Relaxed point defects in In2Ga4O9 (P-3c1)

Each is one defect in a periodic cell, named by the atoms that it adds and removes. Nearby atoms may have rearranged, and its site needn't be the most stable one. Unless it was free, the lattice is the bulk crystal's, which may come from another functional.

One O vacancy (Ga32In16O71, charge +2), loosely relaxed in r2SCAN:
119
Lattice="10.3154 0 0 5.1577 8.9334 0 0 0 13.8391" pbc="T T T"
Ga 5.176 2.973 0.259
Ga 10.324 2.983 0.256
Ga 7.746 7.439 0.256
Ga 12.901 7.44 0.261
O 1.936 0.136 1.123
O 7.113 0.129 1.146
O 4.088 1.607 1.123
O 9.246 1.615 1.139
O 1.731 2.733 1.143
O 6.906 2.727 1.14
O 4.53 4.591 1.121
O 9.67 4.59 1.138
O 6.675 6.059 1.111
O 11.825 6.067 1.116
O 4.314 7.188 1.125
O 9.48 7.207 1.123
In 5.172 0.015 1.916
In 2.611 4.477 1.908
In 7.745 4.463 1.932
In 5.161 8.926 1.867
Ga 2.593 1.478 2.593
Ga 7.741 1.48 2.612
Ga 5.18 5.934 2.592
Ga 10.329 5.998 2.572
O 11.297 4.545 3.428
O 6.036 7.478 3.406
O 8.69 0.02 3.519
O 5.991 1.437 3.463
O 11.115 1.434 3.471
O 3.385 3.028 3.476
O 6.102 4.451 3.467
O 3.442 5.903 3.469
O 8.6 5.859 3.461
O 11.157 7.521 3.46
O 8.658 8.927 3.454
O 8.6 2.963 3.555
Ga 10.398 3.094 4.132
Ga 5.15 2.975 4.286
Ga 7.781 7.403 4.27
Ga 12.898 7.426 4.288
In 5.238 8.821 4.855
In 5.145 0.013 4.964
In 2.58 4.459 4.99
In 7.728 4.451 5.007
O 11.69 2.797 5.743
O 4.282 1.736 5.807
O 6.633 2.85 5.811
O 4.488 4.345 5.801
O 9.684 4.269 5.758
O 6.882 6.2 5.781
O 12.053 6.209 5.786
O 9.229 7.338 5.78
O 14.402 7.39 5.809
O 7.059 8.802 5.789
O 12.235 8.843 5.819
Ga 10.311 5.984 6.639
Ga 2.55 1.465 6.657
Ga 5.156 5.97 6.669
Ga 7.487 1.47 6.815
Ga 5.08 3.009 7.193
Ga 7.725 7.429 7.185
Ga 12.881 7.445 7.195
Ga 10.4 3.104 7.251
O 8.624 2.715 7.805
O 3.199 0.133 8.04
O 1.006 1.597 7.977
O 3.351 2.747 8.024
O 5.808 4.595 8.04
O 11.022 4.668 8.028
O 8.811 6.031 8.007
O 3.656 6.085 8.029
O 6.001 7.202 8.042
O 11.143 7.231 8.027
O 8.354 0.161 8.056
O 6.149 1.647 8.136
In 7.739 4.42 8.83
In 2.611 4.499 8.901
In 10.265 8.918 8.888
In 15.46 8.927 8.86
Ga 10.307 5.962 9.547
Ga 2.573 1.49 9.56
Ga 5.184 5.96 9.554
Ga 7.708 1.426 9.652
O 9.394 4.436 10.325
O 1.643 0.003 10.372
O 4.322 1.438 10.39
O 9.479 1.444 10.358
O 6.932 3.021 10.366
O 12.055 3.031 10.363
O 4.25 4.468 10.383
O 6.929 5.89 10.367
O 12.057 5.897 10.386
O 9.473 7.49 10.38
O 14.64 7.5 10.376
O 11.947 8.89 10.401
Ga 5.165 2.977 11.232
Ga 10.317 2.977 11.229
Ga 7.727 7.441 11.222
Ga 12.898 7.42 11.246
In 2.582 4.458 11.918
In 7.751 4.471 11.898
In 5.164 8.931 11.907
In 10.305 8.926 11.928
O 6.017 1.726 12.719
O 11.166 1.733 12.717
O 3.662 2.867 12.722
O 8.82 2.866 12.712
O 5.827 4.322 12.707
O 10.967 4.333 12.708
O 8.597 6.196 12.714
O 13.748 6.19 12.72
O 6.24 7.327 12.71
O 11.4 7.335 12.724
O 8.384 8.798 12.715
O 13.561 8.802 12.722
Ga 2.585 1.49 13.569
Ga 7.75 1.489 13.578
Ga 5.172 5.944 13.562
Ga 10.324 5.955 13.565

One O vacancy (Ga32In16O71, charge +1, atomic moments summing to 0.6 μB), relaxed in r2SCAN:
119
Lattice="10.3154 0 0 5.1577 8.9334 0 0 0 13.8391" pbc="T T T"
Ga 5.17 2.978 0.258
Ga 10.317 2.979 0.259
Ga 12.899 7.448 0.261
Ga 7.736 7.451 0.26
O 1.92 0.142 1.12
O 7.087 0.137 1.12
O 4.084 1.606 1.118
O 9.244 1.604 1.127
O 1.736 2.749 1.12
O 6.902 2.737 1.13
O 4.524 4.597 1.12
O 9.658 4.597 1.13
O 6.663 6.084 1.137
O 11.818 6.073 1.112
O 4.31 7.203 1.126
O 9.471 7.208 1.117
In 5.161 0.01 1.924
In 2.602 4.485 1.912
In 7.734 4.476 1.936
In 5.156 8.932 1.946
Ga 2.589 1.49 2.596
Ga 7.728 1.489 2.603
Ga 5.167 5.97 2.628
Ga 10.311 5.997 2.588
O 11.136 1.464 3.446
O 11.275 4.535 3.431
O 8.649 0.022 3.478
O 5.98 1.441 3.454
O 3.394 3.036 3.467
O 8.589 2.996 3.51
O 6.09 4.466 3.465
O 3.418 5.898 3.463
O 8.566 5.9 3.464
O 5.953 7.525 3.484
O 11.153 7.515 3.455
O 8.648 8.932 3.452
Ga 10.382 3.073 4.159
Ga 5.155 2.976 4.288
Ga 12.907 7.437 4.292
Ga 7.699 7.452 4.296
In 10.254 0.106 5.037
In 2.587 4.458 4.988
In 7.735 4.458 4.99
In 10.299 8.927 4.96
O 4.301 1.727 5.799
O 6.663 2.844 5.799
O 11.74 2.814 5.762
O 4.502 4.328 5.798
O 9.681 4.252 5.764
O 6.887 6.186 5.797
O 12.041 6.186 5.788
O 9.231 7.326 5.792
O 14.382 7.347 5.8
O 7.058 8.793 5.788
O 12.22 8.805 5.812
Ga 10.31 5.964 6.642
Ga 2.574 1.457 6.651
Ga 7.607 1.452 6.743
Ga 5.156 5.966 6.651
Ga 5.127 2.987 7.183
Ga 10.399 3.06 7.232
Ga 7.731 7.425 7.18
Ga 12.889 7.423 7.185
O 8.637 2.708 7.871
O 3.221 0.122 8.039
O 1.05 1.593 8.008
O 3.394 2.733 8.026
O 5.82 4.588 8.037
O 11.016 4.636 8.032
O 8.817 6.029 8.018
O 3.663 6.063 8.037
O 6.006 7.194 8.044
O 11.154 7.207 8.037
O 8.368 0.127 8.061
O 6.208 1.617 8.088
In 7.746 4.419 8.833
In 2.612 4.476 8.888
In 5.153 8.923 8.853
In 10.295 8.918 8.867
Ga 2.582 1.482 9.547
Ga 5.182 5.953 9.541
Ga 10.316 5.956 9.542
Ga 7.72 1.433 9.603
O 9.4 4.439 10.339
O 4.333 1.431 10.378
O 9.485 1.436 10.358
O 1.751 3.025 10.368
O 6.931 3.015 10.363
O 4.254 4.463 10.383
O 6.928 5.887 10.367
O 12.066 5.891 10.382
O 4.333 7.493 10.378
O 9.48 7.489 10.377
O 6.81 8.929 10.373
O 11.957 8.899 10.392
Ga 5.17 2.972 11.226
Ga 10.322 2.971 11.224
Ga 7.733 7.436 11.22
Ga 12.901 7.423 11.235
In 2.582 4.46 11.913
In 7.748 4.467 11.893
In 5.164 8.927 11.907
In 10.311 8.927 11.916
O 6.014 1.73 12.712
O 11.164 1.733 12.708
O 3.663 2.865 12.713
O 8.818 2.865 12.708
O 5.827 4.33 12.713
O 10.966 4.333 12.709
O 8.589 6.196 12.715
O 13.746 6.192 12.721
O 6.24 7.325 12.712
O 11.397 7.332 12.714
O 8.387 8.801 12.714
O 13.557 8.8 12.711
Ga 2.579 1.492 13.57
Ga 7.748 1.488 13.573
Ga 5.166 5.951 13.579
Ga 10.32 5.956 13.568

One Ga vacancy (Ga31In16O72, charge -3), loosely relaxed in r2SCAN:
119
Lattice="10.3154 0 0 5.1577 8.9334 0 0 0 13.8391" pbc="T T T"
Ga 5.138 2.978 0.245
Ga 7.747 7.424 0.245
Ga 12.908 7.46 0.246
Ga 10.316 2.976 0.289
O 1.936 0.094 1.05
O 6.853 2.741 1.05
O 11.845 6.092 1.05
O 7.07 0.138 1.1
O 4.082 1.584 1.101
O 9.232 1.582 1.071
O 1.751 2.735 1.07
O 4.48 4.6 1.096
O 9.651 4.612 1.071
O 6.671 6.043 1.096
O 4.327 7.219 1.096
O 9.482 7.207 1.1
In 0.026 0.005 1.931
In 7.732 4.441 1.931
In 12.878 4.483 1.932
In 10.317 8.932 1.939
Ga 2.585 1.469 2.646
Ga 7.72 1.492 2.645
Ga 5.159 5.954 2.648
Ga 10.33 5.967 2.646
O 0.905 1.29 3.353
O 8.404 3.037 3.354
O 11.326 4.602 3.353
O 8.642 0.004 3.455
O 5.94 1.443 3.459
O 3.412 3.013 3.455
O 6.057 4.484 3.461
O 3.438 5.911 3.462
O 8.58 5.912 3.455
O 5.983 7.468 3.462
O 11.177 7.533 3.458
O 8.675 8.887 3.459
Ga 5.149 3.028 4.32
Ga 7.698 7.409 4.321
Ga 12.945 7.425 4.32
In 10.334 0.225 4.93
In 7.925 4.337 4.932
In 12.691 4.367 4.93
In 10.317 8.932 4.972
O 4.325 1.712 5.827
O 6.648 2.885 5.814
O 4.413 4.33 5.787
O 6.939 6.12 5.786
O 12.072 6.199 5.814
O 9.25 7.353 5.827
O 14.441 7.412 5.787
O 7.072 8.778 5.814
O 12.218 8.797 5.827
O 9.398 1.662 6.01
O 11.915 2.837 6.009
O 9.638 4.43 6.01
Ga 5.159 5.954 6.554
Ga 2.613 1.457 6.709
Ga 7.696 1.475 6.709
Ga 10.327 5.997 6.709
Ga 10.317 2.976 7.082
Ga 5.15 2.999 7.163
Ga 7.723 7.423 7.163
Ga 12.92 7.439 7.163
O 5.816 4.611 8.023
O 3.667 6.056 8.024
O 5.994 7.195 8.024
O 3.235 0.108 8.058
O 8.341 0.093 8.121
O 1.09 1.595 8.132
O 6.215 1.61 8.058
O 3.486 2.707 8.121
O 8.575 2.724 8.132
O 10.97 4.61 8.132
O 8.807 6.129 8.121
O 11.184 7.21 8.059
In 10.297 0.002 8.818
In 2.587 4.446 8.818
In 7.751 4.481 8.818
In 10.317 8.931 8.851
Ga 2.559 1.485 9.548
Ga 7.747 1.507 9.548
Ga 10.33 5.936 9.549
Ga 5.159 5.954 9.481
O 6.809 0.015 10.389
O 4.319 1.418 10.389
O 9.49 1.423 10.407
O 1.76 3.036 10.407
O 6.893 3.043 10.381
O 4.239 4.47 10.364
O 9.385 4.469 10.407
O 6.905 5.898 10.364
O 12.087 5.907 10.381
O 4.334 7.493 10.363
O 9.507 7.494 10.389
O 6.814 8.911 10.38
Ga 5.148 2.973 11.207
Ga 10.317 2.976 11.234
Ga 7.746 7.434 11.206
Ga 12.899 7.454 11.207
In 2.589 4.477 11.898
In 7.724 4.466 11.898
In 5.165 8.919 11.897
In 10.317 8.931 11.904
O 6.004 1.73 12.682
O 11.157 1.721 12.701
O 3.655 2.859 12.697
O 8.81 2.875 12.701
O 5.798 4.341 12.694
O 10.983 4.332 12.7
O 8.592 6.198 12.697
O 13.759 6.207 12.694
O 6.237 7.313 12.693
O 11.395 7.334 12.682
O 8.394 8.797 12.683
O 13.547 8.805 12.698
Ga 2.569 1.475 13.576
Ga 7.733 1.503 13.576
Ga 5.16 5.954 13.584
Ga 10.333 5.95 13.576

One Ga vacancy (Ga31In16O72, charge -2, atomic moments summing to 0.8 μB), loosely relaxed in r2SCAN:
119
Lattice="10.3154 0 0 5.1577 8.9334 0 0 0 13.8391" pbc="T T T"
Ga 5.143 2.976 0.243
Ga 7.744 7.431 0.242
Ga 12.904 7.456 0.248
Ga 10.315 2.976 0.28
O 1.934 0.102 1.064
O 7.069 0.137 1.103
O 4.08 1.589 1.106
O 9.232 1.584 1.087
O 1.748 2.737 1.082
O 6.861 2.739 1.066
O 4.493 4.6 1.105
O 9.652 4.613 1.085
O 6.665 6.056 1.106
O 11.838 6.082 1.071
O 4.319 7.211 1.11
O 9.482 7.212 1.098
In 0.022 0.006 1.939
In 5.157 0.004 1.94
In 7.729 4.451 1.927
In 12.889 4.469 1.923
Ga 2.595 1.47 2.629
Ga 7.721 1.474 2.619
Ga 5.156 5.952 2.638
Ga 10.303 5.992 2.609
O 0.908 1.301 3.361
O 3.414 3.022 3.447
O 8.409 3.038 3.36
O 11.306 4.609 3.367
O 8.568 5.915 3.445
O 13.8 8.928 3.447
O 5.953 1.445 3.453
O 6.07 4.479 3.464
O 3.412 5.888 3.465
O 5.971 7.478 3.468
O 11.173 7.523 3.45
O 8.675 8.892 3.453
Ga 5.153 3.017 4.325
Ga 7.702 7.419 4.325
Ga 12.934 7.43 4.328
In 10.325 0.214 4.941
In 7.915 4.361 4.949
In 12.723 4.359 4.959
In 10.316 8.932 4.972
O 4.328 1.717 5.819
O 6.653 2.884 5.804
O 4.428 4.333 5.786
O 6.933 6.127 5.785
O 12.071 6.193 5.803
O 9.248 7.352 5.82
O 14.438 7.402 5.782
O 7.073 8.778 5.809
O 12.217 8.792 5.821
O 9.39 1.675 5.981
O 11.91 2.823 5.984
O 9.656 4.43 5.978
Ga 5.161 5.956 6.577
Ga 2.611 1.456 6.708
Ga 7.701 1.475 6.706
Ga 10.328 5.995 6.707
Ga 10.317 2.973 7.081
Ga 5.152 2.998 7.17
Ga 7.724 7.425 7.169
Ga 12.921 7.438 7.169
O 5.821 4.61 8.024
O 3.665 6.054 8.024
O 5.994 7.197 8.025
O 3.237 0.108 8.056
O 8.345 0.096 8.112
O 1.085 1.597 8.121
O 6.218 1.61 8.054
O 3.482 2.708 8.112
O 8.582 2.728 8.12
O 10.971 4.602 8.119
O 8.81 6.122 8.111
O 11.186 7.208 8.055
In 10.299 0.005 8.823
In 2.585 4.445 8.824
In 7.754 4.477 8.824
In 10.319 8.931 8.853
Ga 2.561 1.485 9.549
Ga 7.748 1.505 9.548
Ga 10.329 5.936 9.549
Ga 5.159 5.953 9.49
O 6.811 0.015 10.392
O 4.319 1.418 10.391
O 9.488 1.424 10.408
O 1.76 3.033 10.408
O 6.896 3.039 10.383
O 4.24 4.47 10.368
O 9.389 4.469 10.408
O 6.905 5.898 10.367
O 12.083 5.907 10.384
O 4.335 7.492 10.368
O 9.508 7.492 10.391
O 6.815 8.915 10.383
Ga 5.148 2.972 11.203
Ga 10.317 2.976 11.227
Ga 7.746 7.434 11.201
Ga 12.901 7.454 11.204
In 2.587 4.475 11.892
In 7.726 4.465 11.892
In 5.165 8.922 11.892
In 10.317 8.931 11.902
O 6.004 1.73 12.692
O 11.156 1.722 12.709
O 3.653 2.862 12.703
O 8.811 2.877 12.71
O 5.802 4.339 12.703
O 10.984 4.33 12.709
O 8.589 6.195 12.703
O 13.754 6.204 12.705
O 6.236 7.318 12.7
O 11.397 7.333 12.695
O 8.394 8.798 12.691
O 13.551 8.804 12.705
Ga 2.57 1.479 13.569
Ga 7.736 1.5 13.568
Ga 10.328 5.949 13.566
Ga 5.16 5.956 13.578

One In vacancy (Ga32In15O72, charge -3), loosely relaxed in r2SCAN:
119
Lattice="10.3154 0 0 5.1577 8.9334 0 0 0 13.8391" pbc="T T T"
Ga 5.158 2.977 0.232
Ga 10.294 2.916 0.334
Ga 7.694 7.493 0.334
Ga 12.958 7.455 0.334
O 7.059 0.119 1.107
O 1.971 0.178 1.088
O 4.119 1.614 1.071
O 9.176 1.616 1.088
O 1.732 2.759 1.107
O 6.858 2.759 1.072
O 4.496 4.558 1.069
O 9.648 4.6 1.129
O 6.681 6.053 1.107
O 11.822 6.054 1.13
O 4.327 7.138 1.089
O 9.476 7.211 1.129
In 5.145 0.041 1.938
In 7.707 4.435 1.938
In 2.622 4.457 1.938
Ga 2.392 1.376 2.554
Ga 7.927 1.383 2.553
Ga 10.315 5.955 2.598
Ga 5.154 6.174 2.554
O 6.028 1.434 3.438
O 3.386 2.996 3.437
O 6.059 4.504 3.437
O 3.497 0.004 3.466
O 8.563 3.026 3.465
O 11.247 4.495 3.471
O 3.413 5.902 3.465
O 8.585 5.879 3.471
O 11.114 7.493 3.471
O 11.15 1.551 3.552
O 6.084 7.436 3.552
O 13.712 8.88 3.552
Ga 5.158 2.978 4.192
Ga 10.308 3.017 4.316
Ga 7.775 7.431 4.316
Ga 12.864 7.418 4.316
In 0 0 4.729
In 5.159 0.034 4.962
In 2.608 4.448 4.962
In 7.706 4.451 4.962
O 4.294 1.74 5.797
O 9.489 1.704 5.816
O 6.662 2.848 5.796
O 4.518 4.345 5.797
O 9.639 4.337 5.805
O 12.056 6.179 5.804
O 9.252 7.35 5.804
O 14.41 7.365 5.817
O 7.047 8.796 5.817
O 11.839 2.917 5.872
O 6.923 6.155 5.872
O 12.185 8.794 5.872
Ga 2.557 1.474 6.643
Ga 7.76 1.477 6.643
Ga 5.157 5.981 6.643
Ga 10.316 5.956 6.653
Ga 5.158 2.977 7.15
Ga 10.315 2.959 7.177
Ga 7.722 7.453 7.177
Ga 12.91 7.452 7.176
O 3.237 0.127 8.049
O 6.234 1.606 8.045
O 3.432 2.731 8.046
O 8.587 2.738 8.049
O 5.808 4.594 8.045
O 10.96 4.597 8.047
O 3.65 6.066 8.049
O 8.817 6.076 8.047
O 11.17 7.192 8.047
O 8.392 0.136 8.07
O 1.081 1.597 8.07
O 6.001 7.198 8.071
In 2.575 4.461 8.847
In 7.734 4.473 8.846
In 10.323 8.932 8.846
In 0 -0.001 8.879
Ga 2.577 1.487 9.54
Ga 7.739 1.487 9.54
Ga 5.158 5.958 9.54
Ga 10.316 5.955 9.537
O 1.656 0.004 10.391
O 4.335 1.43 10.363
O 9.484 1.43 10.391
O 6.909 3.037 10.363
O 12.058 3.037 10.375
O 4.231 4.463 10.363
O 9.394 4.468 10.373
O 6.918 5.905 10.375
O 12.064 5.899 10.373
O 4.335 7.497 10.391
O 9.489 7.497 10.373
O 11.972 8.923 10.375
Ga 5.158 2.977 11.216
Ga 10.305 2.977 11.259
Ga 12.9 7.435 11.26
Ga 7.742 7.453 11.26
In 7.732 4.481 11.914
In 12.884 4.455 11.914
In 10.331 8.929 11.915
In 0 -0.001 11.981
O 6.029 1.738 12.671
O 11.167 1.752 12.698
O 3.65 2.842 12.67
O 8.817 2.877 12.672
O 10.966 4.336 12.722
O 5.796 4.352 12.671
O 8.589 6.201 12.722
O 13.73 6.195 12.673
O 6.251 7.319 12.699
O 11.393 7.327 12.722
O 8.4 8.792 12.673
O 13.53 8.794 12.699
Ga 2.581 1.461 13.599
Ga 7.76 1.503 13.599
Ga 5.134 5.967 13.6
Ga 10.316 5.955 13.588

One interstitial O atom (Ga32In16O73, charge -2), loosely relaxed in r2SCAN:
121
Lattice="10.3154 0 0 5.1577 8.9334 0 0 0 13.8391" pbc="T T T"
O 4.49 0.896 0.086
Ga 7.731 7.369 0.191
Ga 5.096 2.809 0.333
Ga 10.391 2.944 0.251
Ga 12.899 7.441 0.275
O 2.023 0.112 1.084
O 7.117 0.127 1.131
O 9.299 1.574 1.099
O 1.827 2.684 1.108
O 6.915 2.696 1.077
O 9.691 4.541 1.115
O 4.463 4.604 1.106
O 6.662 6.033 1.131
O 11.823 6.06 1.124
O 9.455 7.142 1.142
O 4.319 7.203 1.133
In 5.123 0.042 1.896
In 7.754 4.437 1.895
In 5.238 8.915 1.901
In 12.861 4.465 1.99
O 4.362 2.1 2.056
Ga 7.8 1.445 2.586
Ga 5.131 5.956 2.582
Ga 10.282 5.982 2.614
Ga 2.578 1.541 2.669
O 8.572 3.026 3.434
O 6.023 4.407 3.403
O 5.994 7.489 3.442
O 13.871 8.911 3.443
O 11.134 1.445 3.452
O 11.179 4.524 3.478
O 8.524 5.872 3.456
O 13.717 5.932 3.471
O 11.13 7.518 3.451
O 8.644 8.924 3.476
O 6.185 1.355 3.599
O 3.127 3.166 3.686
Ga 5.003 2.837 3.766
Ga 10.314 3.017 4.311
Ga 7.739 7.426 4.294
Ga 12.888 7.473 4.28
In 5.171 0.013 5.003
In 10.312 0.002 4.973
In 7.658 4.425 4.954
In 12.896 4.537 5.12
O 4.292 1.756 5.723
O 9.466 1.725 5.794
O 11.773 2.893 5.831
O 9.608 4.341 5.804
O 6.889 6.209 5.77
O 12.001 6.243 5.81
O 9.231 7.345 5.785
O 14.389 7.349 5.808
O 7.07 8.818 5.798
O 12.25 8.791 5.816
O 6.735 2.889 5.921
O 4.495 4.41 5.871
Ga 2.592 1.51 6.632
Ga 7.742 1.493 6.683
Ga 5.158 5.979 6.667
Ga 10.275 5.956 6.66
Ga 5.172 2.999 7.072
Ga 10.312 2.973 7.181
Ga 7.731 7.463 7.166
Ga 12.871 7.456 7.192
O 3.252 0.136 8.028
O 1.085 1.597 8.039
O 3.435 2.734 8.01
O 10.973 4.604 8.037
O 8.794 6.07 8.024
O 6.002 7.215 8.021
O 11.141 7.201 8.049
O 8.382 0.132 8.051
O 6.213 1.592 8.053
O 8.625 2.709 8.08
O 5.804 4.625 8.065
O 3.629 6.091 8.064
In 10.298 0.003 8.839
In 2.592 4.453 8.849
In 7.742 4.452 8.81
In 5.161 0.004 8.908
Ga 2.575 1.478 9.506
Ga 5.151 5.936 9.528
Ga 10.335 5.945 9.539
Ga 7.725 1.482 9.559
O 6.929 3.079 10.302
O 6.778 8.913 10.292
O 4.303 1.426 10.411
O 9.483 1.412 10.394
O 1.752 3.019 10.368
O 4.241 4.446 10.381
O 9.408 4.459 10.372
O 6.911 5.887 10.359
O 12.077 5.883 10.382
O 4.32 7.477 10.374
O 9.515 7.47 10.362
O 11.974 8.918 10.378
Ga 7.746 7.413 11.106
Ga 5.201 2.969 11.239
Ga 10.318 2.961 11.215
Ga 12.87 7.446 11.238
In 7.727 4.418 11.898
In 2.602 4.452 11.898
In 5.187 8.877 11.891
In 5.117 0.054 12.044
O 6.245 1.809 12.453
O 8.194 8.617 12.485
O 11.202 1.684 12.699
O 3.655 2.87 12.731
O 8.89 2.86 12.701
O 5.809 4.307 12.715
O 11.014 4.31 12.724
O 8.601 6.106 12.734
O 13.71 6.19 12.725
O 6.153 7.241 12.734
O 11.38 7.332 12.714
O 13.576 8.775 12.716
Ga 2.635 1.361 13.472
Ga 7.776 1.485 13.529
Ga 5.123 5.885 13.573
Ga 10.328 5.924 13.585

One interstitial O atom (Ga32In16O73, charge -1, atomic moments summing to 0.9 μB), loosely relaxed in r2SCAN:
121
Lattice="10.3154 0 0 5.1577 8.9334 0 0 0 13.8391" pbc="T T T"
O 4.454 0.901 0.166
Ga 5.16 2.895 0.239
Ga 10.354 2.96 0.246
Ga 7.748 7.409 0.211
Ga 12.892 7.439 0.275
O 2.001 0.129 1.115
O 7.114 0.13 1.135
O 9.279 1.583 1.106
O 1.775 2.693 1.09
O 6.917 2.709 1.085
O 4.511 4.62 1.1
O 9.678 4.559 1.119
O 11.838 6.033 1.119
O 6.672 6.061 1.126
O 9.468 7.15 1.13
O 4.316 7.204 1.129
O 4.227 2.071 1.815
In 5.145 0.018 1.936
In 2.609 4.425 1.949
In 7.74 4.45 1.907
In 5.203 8.92 1.907
Ga 7.759 1.463 2.599
Ga 5.159 5.945 2.596
Ga 10.321 5.945 2.59
Ga 2.569 1.503 2.683
O 8.572 3.021 3.445
O 6.07 4.441 3.447
O 6.067 1.401 3.545
O 11.138 1.431 3.458
O 11.233 4.466 3.459
O 3.413 5.903 3.461
O 8.567 5.878 3.456
O 5.998 7.49 3.451
O 11.145 7.49 3.451
O 8.657 8.918 3.481
O 13.847 8.918 3.45
O 3.322 3.08 3.631
Ga 5.144 2.951 4.289
Ga 10.316 2.984 4.299
Ga 7.745 7.42 4.293
Ga 12.899 7.451 4.276
In 7.728 4.452 4.96
In 12.881 4.497 5.028
In 5.154 8.923 4.973
In 10.327 8.915 4.997
O 4.318 1.712 5.812
O 9.463 1.722 5.786
O 6.663 2.875 5.817
O 11.803 2.87 5.81
O 4.503 4.334 5.813
O 9.646 4.333 5.799
O 6.891 6.192 5.785
O 12.022 6.212 5.8
O 9.232 7.326 5.795
O 14.395 7.323 5.792
O 7.072 8.802 5.798
O 12.253 8.792 5.798
Ga 2.579 1.489 6.653
Ga 7.731 1.486 6.655
Ga 5.159 5.949 6.65
Ga 10.297 5.954 6.667
Ga 5.157 2.972 7.183
Ga 10.312 2.968 7.174
Ga 12.883 7.442 7.178
Ga 7.729 7.452 7.174
O 3.242 0.129 8.035
O 8.379 0.125 8.038
O 1.071 1.595 8.032
O 6.222 1.586 8.042
O 3.421 2.734 8.04
O 8.588 2.723 8.027
O 5.809 4.602 8.037
O 10.965 4.595 8.035
O 3.638 6.056 8.028
O 8.802 6.073 8.039
O 5.993 7.198 8.023
O 11.155 7.201 8.042
In 7.743 4.462 8.827
In 15.453 8.931 8.835
In 12.886 4.46 8.86
In 10.313 8.926 8.899
Ga 2.569 1.474 9.53
Ga 7.722 1.48 9.546
Ga 5.144 5.952 9.523
Ga 10.321 5.953 9.549
O 6.921 3.069 10.3
O 6.772 8.907 10.3
O 4.312 1.438 10.393
O 9.478 1.426 10.371
O 1.747 3.021 10.372
O 4.235 4.459 10.366
O 9.398 4.458 10.366
O 6.9 5.891 10.354
O 12.068 5.893 10.38
O 9.502 7.482 10.375
O 14.618 7.486 10.36
O 11.959 8.931 10.386
Ga 7.73 7.416 11.15
Ga 5.189 2.985 11.197
Ga 10.315 2.967 11.217
Ga 12.866 7.454 11.239
In 7.727 4.43 11.897
In 2.591 4.462 11.906
In 5.172 8.897 11.882
In 5.115 0.06 12.025
O 6.192 1.83 12.511
O 8.215 8.677 12.513
O 11.175 1.7 12.69
O 3.653 2.873 12.723
O 8.862 2.867 12.699
O 5.804 4.336 12.698
O 10.991 4.324 12.709
O 8.589 6.14 12.714
O 13.719 6.199 12.715
O 6.18 7.276 12.712
O 11.378 7.345 12.724
O 13.569 8.786 12.715
Ga 2.6 1.407 13.501
Ga 7.774 1.484 13.547
Ga 5.137 5.93 13.575
Ga 10.32 5.937 13.575

One interstitial Ga atom (Ga33In16O72, charge +3), loosely relaxed in r2SCAN:
121
Lattice="10.3154 0 0 5.1577 8.9334 0 0 0 13.8391" pbc="T T T"
Ga 10.316 2.963 0.255
Ga 7.72 7.428 0.254
Ga 12.884 7.443 0.255
O 1.952 0.141 1.146
O 7.076 0.177 1.144
O 9.195 1.611 1.146
O 4.249 1.652 1.139
O 1.771 2.694 1.143
O 6.737 2.845 1.138
O 4.462 4.403 1.139
O 9.713 4.576 1.144
O 6.602 6.031 1.146
O 11.788 6.115 1.146
O 4.301 7.149 1.146
O 9.417 7.143 1.144
In 7.803 4.5 1.906
In 12.81 4.498 1.906
In 10.309 8.834 1.905
In 15.464 8.922 1.91
Ga 5.148 2.966 2.301
Ga 2.509 1.433 2.648
Ga 7.797 1.446 2.648
Ga 10.306 5.944 2.646
Ga 5.144 6.02 2.649
O 5.964 1.575 3.44
O 3.537 2.957 3.44
O 5.947 4.367 3.441
O 11.108 1.423 3.458
O 8.536 3.041 3.452
O 11.249 4.445 3.465
O 3.393 5.862 3.453
O 8.537 5.879 3.464
O 5.99 7.513 3.459
O 11.136 7.51 3.465
O 8.679 8.93 3.453
O 13.823 8.898 3.459
Ga 10.304 2.96 4.327
Ga 7.724 7.439 4.326
Ga 12.893 7.432 4.328
Ga 5.151 2.968 4.77
In 7.772 4.464 5
In 12.859 4.487 5
In 10.293 8.882 4.999
In 15.465 8.922 5.01
O 9.462 1.735 5.78
O 11.853 2.84 5.777
O 9.691 4.317 5.781
O 6.848 6.16 5.777
O 12.026 6.223 5.783
O 9.208 7.292 5.78
O 14.376 7.317 5.78
O 7.085 8.783 5.78
O 12.223 8.834 5.777
O 4.347 1.667 5.912
O 6.68 2.921 5.912
O 4.426 4.316 5.912
Ga 2.562 1.46 6.687
Ga 7.751 1.477 6.687
Ga 10.308 5.944 6.669
Ga 5.14 5.966 6.687
Ga 10.316 2.962 7.189
Ga 7.722 7.429 7.187
Ga 12.886 7.442 7.189
Ga 5.151 2.968 7.42
O 3.213 0.112 8.043
O 8.392 0.12 8.032
O 1.065 1.583 8.033
O 8.592 2.716 8.044
O 10.953 4.589 8.033
O 3.647 6.074 8.045
O 8.812 6.064 8.032
O 5.995 7.199 8.032
O 11.159 7.181 8.034
O 6.244 1.573 8.096
O 3.396 2.718 8.095
O 5.812 4.613 8.095
In 7.765 4.464 8.836
In 12.863 4.484 8.836
In 10.297 8.888 8.835
In 5.151 8.923 8.854
Ga 2.547 1.479 9.544
Ga 7.742 1.458 9.543
Ga 10.308 5.944 9.549
Ga 5.163 5.966 9.545
O 4.323 1.397 10.34
O 6.923 3.036 10.34
O 4.206 4.469 10.34
O 9.478 1.422 10.394
O 12.045 3.025 10.377
O 9.389 4.458 10.386
O 6.91 5.9 10.377
O 12.055 5.893 10.387
O 4.324 7.487 10.395
O 9.48 7.484 10.386
O 6.807 8.926 10.395
O 11.969 8.91 10.377
Ga 5.15 2.966 10.975
Ga 10.308 2.971 11.21
Ga 7.732 7.431 11.21
Ga 12.883 7.432 11.21
In 7.736 4.462 11.882
In 12.877 4.459 11.882
In 10.31 8.914 11.882
In 15.465 8.923 11.889
O 6.077 1.715 12.618
O 3.601 2.791 12.618
O 5.773 4.4 12.621
O 11.123 1.717 12.743
O 10.972 4.318 12.736
O 8.565 6.183 12.734
O 11.385 7.335 12.735
O 6.238 7.353 12.743
O 13.561 8.766 12.745
O 8.779 2.873 12.755
O 13.731 6.156 12.755
O 8.413 8.805 12.756
Ga 7.755 1.449 13.55
Ga 2.533 1.469 13.549
Ga 10.307 5.945 13.562
Ga 5.161 5.984 13.55
Ga 5.15 2.969 13.679
